Relaxed surfaces of CsV3O8 (P21/m)

Miller indices refer to the conventional cell with roughly a = 5.0 Å, b = 8.5 Å, c = 8.1 Å, beta = 96.0°. A slab's termination, or an adsorbate's site, needn't be the most stable one. Unless it was free, the lattice is the bulk crystal's, which may come from another functional.

A (100) slab (6 Cs, 48 O and 18 V atoms), relaxed in r2SCAN+rVV10:
72
Lattice="8.1355 0 0 0 8.4197 0 0 0 32.0039" pbc="T T F"
O 5.487 0.276 8.306
O 5.487 3.934 8.306
O 6.978 6.315 8.302
V 6.697 4.679 9.02
V 6.697 7.95 9.02
O 8 0.748 9.306
O 8 3.461 9.306
V 0.137 2.105 10.463
O 6.085 5.067 10.588
O 0.403 6.315 10.571
O 6.085 7.563 10.588
Cs 4.196 2.105 10.697
Cs 3.317 6.315 11.323
O 1.323 0.861 11.454
O 7.036 2.105 11.459
O 1.323 3.349 11.454
V 7.254 6.315 11.504
O 7.632 4.942 12.645
O 7.632 7.688 12.645
V 0.932 0.485 13.097
V 0.932 3.724 13.097
O 5.655 6.315 13.222
O 5.023 0.518 13.295
O 5.023 3.692 13.295
O 2.062 4.71 13.651
O 2.062 7.919 13.651
O 1.435 2.105 13.805
V 6.137 4.662 13.898
V 6.137 7.968 13.898
O 7.564 0.759 14.403
O 7.564 3.451 14.403
O 8.023 6.315 15.384
O 5.666 5.041 15.532
O 5.666 7.589 15.532
V 7.986 2.105 15.592
Cs 3.818 2.105 15.779
Cs 2.843 6.315 16.225
V 6.811 6.315 16.412
O 0.995 0.831 16.472
O 0.995 3.379 16.472
O 6.773 2.105 16.619
O 7.232 4.969 17.601
O 7.232 7.661 17.601
V 0.524 0.452 18.106
V 0.524 3.758 18.106
O 5.226 6.315 18.199
O 4.599 0.5 18.353
O 4.599 3.71 18.353
O 1.638 4.728 18.709
O 1.638 7.902 18.709
O 1.006 2.105 18.782
V 5.729 4.695 18.907
V 5.729 7.934 18.907
O 7.165 0.732 19.359
O 7.165 3.478 19.359
V 7.542 2.105 20.5
O 5.338 5.07 20.55
O 7.761 6.315 20.545
O 5.338 7.559 20.55
Cs 3.344 2.105 20.681
Cs 2.465 6.315 21.307
O 0.576 0.857 21.416
O 6.258 2.105 21.433
O 0.576 3.353 21.416
V 6.524 6.315 21.541
O 6.796 4.958 22.698
O 6.796 7.671 22.698
V 8.1 0.47 22.984
V 8.1 3.74 22.984
O 7.819 2.105 23.702
O 1.174 4.486 23.698
O 1.174 8.144 23.698

A (20-1) slab (10 Cs, 80 O and 30 V atoms), relaxed in r2SCAN+rVV10:
120
Lattice="8.4197 0 0 0 16.5454 0 0 0 30.5564" pbc="T T F"
O 6.315 0.968 8.002
O 0.264 2.435 8.415
O 3.946 2.435 8.415
O 0.746 16.288 8.668
O 3.463 16.288 8.668
V 4.679 1.065 8.77
V 7.951 1.065 8.77
V 2.105 15.7 9.716
Cs 6.315 12.243 9.795
O 6.315 15.368 9.786
O 5.069 1.214 10.444
O 7.56 1.214 10.444
O 6.315 8.777 10.411
O 0.856 14.327 10.371
O 3.354 14.327 10.371
O 0.219 10.22 10.756
O 3.991 10.22 10.756
O 2.105 0.101 10.991
V 6.315 16.379 11.008
Cs 2.105 3.001 11.07
O 0.753 7.547 11.108
O 3.457 7.547 11.108
V 4.685 8.852 11.203
V 7.945 8.852 11.203
Cs 6.315 3.648 12.007
V 0.481 14.231 12.041
V 3.729 14.231 12.041
O 4.946 15.732 12.019
O 7.684 15.732 12.019
O 6.315 6.689 12.195
V 2.105 6.937 12.155
O 4.705 12.978 12.261
O 7.925 12.978 12.261
O 2.105 13.574 12.591
O 0.853 5.54 12.738
O 3.357 5.54 12.738
O 5.064 9.041 12.869
O 7.566 9.041 12.869
O 6.315 0.925 13.116
O 0.51 1.521 13.354
O 3.7 1.521 13.354
V 6.315 7.655 13.456
O 2.105 7.827 13.468
Cs 2.105 10.796 13.537
V 4.665 0.277 13.634
V 7.965 0.277 13.634
O 0.758 15.315 13.723
O 3.452 15.315 13.723
V 0.474 5.452 14.43
V 3.736 5.452 14.43
O 4.943 6.977 14.436
O 7.686 6.977 14.436
Cs 6.315 11.542 14.492
O 6.315 14.612 14.489
O 4.721 4.217 14.645
O 7.909 4.217 14.645
V 2.105 14.553 14.718
O 2.105 4.781 14.955
O 0.831 13.188 15.224
O 3.378 13.188 15.224
O 5.041 0.274 15.332
O 7.588 0.274 15.332
O 6.315 8.682 15.602
V 6.315 15.454 15.839
O 0.511 9.246 15.912
O 3.699 9.246 15.912
Cs 2.105 1.92 16.064
O 0.734 6.485 16.12
O 3.476 6.485 16.12
V 4.684 8.011 16.126
V 7.945 8.011 16.126
O 2.105 15.396 16.068
O 4.967 14.693 16.833
O 7.662 14.693 16.833
V 0.455 13.185 16.923
V 3.755 13.185 16.923
Cs 6.315 2.667 17.02
O 6.315 5.635 17.088
V 2.105 5.807 17.101
O 4.719 11.942 17.202
O 7.91 11.942 17.202
O 2.105 12.537 17.44
O 0.854 4.421 17.687
O 3.356 4.421 17.687
O 5.063 7.922 17.819
O 7.567 7.922 17.819
O 6.315 16.434 17.965
O 0.495 0.484 18.295
O 3.715 0.484 18.295
V 6.315 6.525 18.401
O 2.105 6.773 18.361
Cs 2.105 9.814 18.549
O 0.736 14.276 18.538
O 3.474 14.276 18.538
V 4.691 15.776 18.515
V 7.939 15.776 18.515
V 0.475 4.611 19.353
V 3.735 4.611 19.353
O 4.963 5.915 19.448
O 7.667 5.915 19.448
Cs 6.315 10.461 19.486
V 2.105 13.629 19.548
O 6.315 13.361 19.565
O 4.429 3.242 19.8
O 8.2 3.242 19.8
O 2.105 4.686 20.145
O 0.86 12.249 20.112
O 3.35 12.249 20.112
O 5.066 15.681 20.185
O 7.563 15.681 20.185
Cs 2.105 1.219 20.762
V 6.315 14.308 20.84
O 2.105 14.64 20.77
V 0.469 12.398 21.787
V 3.741 12.398 21.787
O 4.956 13.72 21.888
O 7.673 13.72 21.888
O 4.473 11.027 22.142
O 8.156 11.027 22.142
O 2.105 12.495 22.555
